Relaxed structures: I-43d Y2C3(110) on Im-3m Cr(110)

1 cell of Y2C3(110) on 4 of Cr(110), with [1-11] along [1-12]; the film is strained by +1.5% and +1.5% in the plane and −0.5% along its normal. The learned potential PET-MAD placed the film on the substrate, for up to three pairs of terminations. DFT then relaxed up to 6 Å on each side of the interface, with the rest of the substrate held and the rest of the film rigid, and the same atoms of each slab alone.

The interface (24 C, 48 Cr and 16 Y atoms), relaxed in r2SCAN+rVV10:
88
Lattice="5.9016 4.173 0 -5.9016 4.173 0 0 0 35.84" pbc="T T F"
Cr -2.951 2.086 6.775
Cr 0 2.087 6.775
Cr 2.951 2.086 6.775
Cr -4.426 4.173 6.775
Cr -1.475 4.173 6.775
Cr 1.475 4.173 6.775
Cr 4.426 4.173 6.775
Cr 0 6.26 6.775
Cr 0 0 8.861
Cr -1.475 2.087 8.861
Cr 1.475 2.087 8.861
Cr -2.951 4.173 8.861
Cr 0 4.173 8.861
Cr 2.951 4.173 8.861
Cr -1.475 6.259 8.861
Cr 1.475 6.26 8.861
Cr -2.951 2.086 10.948
Cr 0 2.087 10.948
Cr 2.951 2.086 10.948
Cr -4.426 4.173 10.948
Cr -1.475 4.173 10.948
Cr 1.475 4.173 10.948
Cr 4.426 4.173 10.948
Cr 0 6.26 10.948
Cr -1.461 2.081 13.034
Cr 1.478 2.086 13.044
Cr -5.892 4.172 13.034
Cr -2.948 4.17 13.028
Cr 0.005 4.17 13.032
Cr 2.955 4.171 13.03
Cr -1.478 6.264 13.03
Cr 1.483 6.254 13.03
Cr -2.934 2.078 15.082
Cr 0.019 2.075 15.149
Cr -4.438 4.164 15.139
Cr -1.462 4.168 15.099
Cr 1.493 4.159 15.149
Cr 4.442 4.177 15.124
Cr -2.958 6.25 15.101
Cr 0.017 6.26 15.086
Cr -2.989 4.209 17.067
Cr -1.424 6.254 17.096
Cr -1.506 2.118 17.174
Cr 2.997 4.077 17.162
Cr 0.016 4.21 17.169
Cr 1.6 6.224 17.266
Cr 1.462 2.043 17.383
Cr -0.033 8.309 17.359
C 0.064 6.051 18.546
C -2.767 2.784 18.632
C 2.954 5.535 18.608
C -0.834 7.08 19.083
C 1.71 1.61 19.249
Y -1.72 4.692 19.54
Y 1.507 4.035 19.884
Y -1.193 1.299 20.244
Y -4.525 3.219 20.225
C 2.064 1.59 20.537
C -0.685 3.295 21.331
Y -1.781 6.793 21.56
C -0.363 4.467 21.837
C 2.541 5.874 21.838
C 2.863 4.571 21.929
C 0.102 8.235 22.261
Y 1.16 2.378 22.944
Y -2.346 3.67 23.425
C -5.192 4.138 23.438
Y 0.638 5.85 23.523
C -2.122 6.247 23.81
Y 4.161 4.585 24.116
C -0.466 2.433 24.819
C -3.042 6.039 24.767
C -0.314 3.753 25.022
C 2.326 6.241 25.215
Y -4.739 4.489 25.79
Y 1.837 3.832 26.302
C 1.504 6.245 26.299
Y -1.255 5.745 26.395
C 4.412 4.064 26.732
Y -1.726 2.458 26.937
C 5.364 4.483 27.656
C -3.259 4.368 28.117
C 0.09 3.845 28.199
C -2.873 5.617 28.305
Y 1.166 6.559 28.54
C 1.261 3.986 28.785
Y 0.738 1.565 29.122
Y 3.588 3.633 29.081

The strained slab of I-43d Y2C3(110) alone (24 C and 16 Y atoms), relaxed in r2SCAN+rVV10:
40
Lattice="5.9016 4.173 0 -5.9016 4.173 0 0 0 24" pbc="T T F"
C -2.471 2.636 6.628
Y -1.691 4.867 6.719
C 2.938 5.736 7.071
C 0.098 6.382 7.515
C -0.426 7.541 7.618
C -3.488 5.819 7.825
Y 1.372 4.317 8.303
Y -1.083 1.424 8.749
C 1.571 1.843 8.791
Y -4.009 3.483 8.836
C -1.147 4.056 8.88
Y -1.659 6.504 9.612
C -0.46 4.012 10.043
C 2.693 5.722 10.132
C 2.961 4.401 10.199
C 0.115 8.049 10.563
Y 1.268 2.26 11.224
C -4.852 3.959 11.502
Y 0.77 5.625 11.722
Y -2.212 3.531 11.761
C -1.968 6.065 12.047
Y 4.315 4.404 12.354
C -2.888 5.857 13.005
C -0.312 2.251 13.056
C -0.16 3.571 13.259
C 2.48 6.059 13.452
Y -4.585 4.308 14.027
Y 1.99 3.651 14.539
C 1.658 6.064 14.537
Y -1.101 5.563 14.632
C 4.566 3.882 14.969
Y -1.572 2.277 15.174
C 5.518 4.301 15.893
C 0.244 3.663 16.436
C -3.105 4.186 16.355
C -2.719 5.436 16.542
Y 1.32 6.378 16.777
C 1.415 3.805 17.022
Y 3.742 3.451 17.318
Y 0.892 1.384 17.359

The interface (24 C, 48 Cr and 16 Y atoms), relaxed in r2SCAN+rVV10:
88
Lattice="5.9016 4.173 0 -5.9016 4.173 0 0 0 38.4" pbc="T T F"
Cr -2.951 2.086 7.336
Cr 0 2.087 7.336
Cr 2.951 2.086 7.336
Cr -4.426 4.173 7.336
Cr -1.475 4.173 7.336
Cr 1.475 4.173 7.336
Cr 4.426 4.173 7.336
Cr 0 6.26 7.336
Cr 0 0 9.423
Cr -1.475 2.087 9.423
Cr 1.475 2.087 9.423
Cr -2.951 4.173 9.423
Cr 0 4.173 9.423
Cr 2.951 4.173 9.423
Cr -1.475 6.259 9.423
Cr 1.475 6.26 9.423
Cr -2.951 2.086 11.509
Cr 0 2.087 11.509
Cr 2.951 2.086 11.509
Cr -4.426 4.173 11.509
Cr -1.475 4.173 11.509
Cr 1.475 4.173 11.509
Cr 4.426 4.173 11.509
Cr 0 6.26 11.509
Cr 0.002 0.011 13.604
Cr -1.474 2.095 13.595
Cr 1.479 2.098 13.596
Cr -2.954 4.188 13.602
Cr 0 4.187 13.59
Cr 2.959 4.18 13.596
Cr -1.474 6.272 13.596
Cr 1.477 6.274 13.596
Cr -2.945 2.1 15.674
Cr -0.003 2.116 15.672
Cr 2.962 2.112 15.711
Cr -4.431 4.204 15.704
Cr -1.476 4.21 15.675
Cr 1.487 4.2 15.663
Cr 4.431 4.176 15.715
Cr -0.007 6.287 15.691
Cr -1.499 2.125 17.678
Cr 1.433 2.17 17.712
Cr 1.489 6.293 17.7
Cr -2.955 4.186 17.795
Cr 0.062 4.246 17.756
Cr 0.034 0.051 17.874
Cr 2.933 4.205 17.891
Cr -1.447 6.249 17.89
C 1.333 4.016 19.322
Y 2.22 1.663 20.312
Y -0.9 3.233 20.309
Y 1.336 6.419 20.571
C 1.442 4.02 20.709
C 0.086 1.234 21.562
C 5.671 4.157 21.786
C -2.61 4.279 21.785
Y -1.269 6.291 22.643
C -1.745 3.776 22.73
Y 0.972 3.477 23.014
Y 3.979 5.518 23.169
C 1.387 5.998 23.319
Y -4.299 4.241 23.593
C 0.42 5.711 24.242
C 3.164 3.47 24.306
C -2.688 6.331 24.63
C -0.166 1.782 24.763
Y -1.334 4.284 25.344
C -0.99 1.773 25.838
Y 2.137 5.53 25.923
Y -0.805 7.633 25.937
C -4.023 3.838 26.134
Y 1.625 2.205 26.508
C -3.164 4.037 27.126
C -0.051 4.304 27.489
C 0.215 5.639 27.566
C 3.322 3.744 27.671
Y -1.287 2.254 28.116
C 4.047 3.952 28.786
C 1.202 1.739 28.859
Y -1.974 5.456 28.892
Y 0.971 7.541 28.869
Y 1.474 4.192 29.385
C 0.517 1.553 29.949
C -2.635 3.238 30.031
C 2.775 6.239 30.136
C -0.07 5.602 30.626
Y 4.563 4.739 30.944
C -0.585 6.67 31.047

The strained slab of I-43d Y2C3(110) alone (24 C and 16 Y atoms), relaxed in r2SCAN+rVV10:
40
Lattice="5.9016 4.173 0 -5.9016 4.173 0 0 0 24" pbc="T T F"
Y -0.904 3.447 6.668
Y -3.928 5.546 6.664
C 1.502 3.814 6.825
Y 1.533 6.316 7.214
C -0.27 1.317 7.505
C 2.606 3.649 7.527
C 0.041 0.058 7.818
C -2.627 4.321 8.12
Y -1.437 6.452 8.831
C -1.673 3.87 9.03
Y -1.9 1.429 9.359
Y 0.937 3.593 9.456
C 1.297 6.03 9.55
Y -4.364 4.27 9.921
C 0.372 5.914 10.562
C 3.022 3.58 10.8
C 3.172 2.253 10.903
C -0.188 1.793 11.035
Y -1.371 4.363 11.653
C -0.989 1.836 12.134
Y 2.139 5.593 12.219
Y -0.803 7.697 12.234
C -4.021 3.902 12.43
Y 1.626 2.268 12.804
C -3.163 4.1 13.422
C -0.05 4.367 13.786
C 0.217 5.702 13.862
C 3.324 3.807 13.967
Y -1.286 2.318 14.413
C 4.048 4.015 15.082
C 1.204 1.803 15.155
Y -1.973 5.519 15.189
Y 0.973 7.604 15.166
Y 1.476 4.255 15.681
C 0.519 1.616 16.246
C -2.633 3.301 16.327
C 2.777 6.302 16.432
C -0.068 5.665 16.923
Y 4.565 4.802 17.24
C -0.584 6.734 17.344
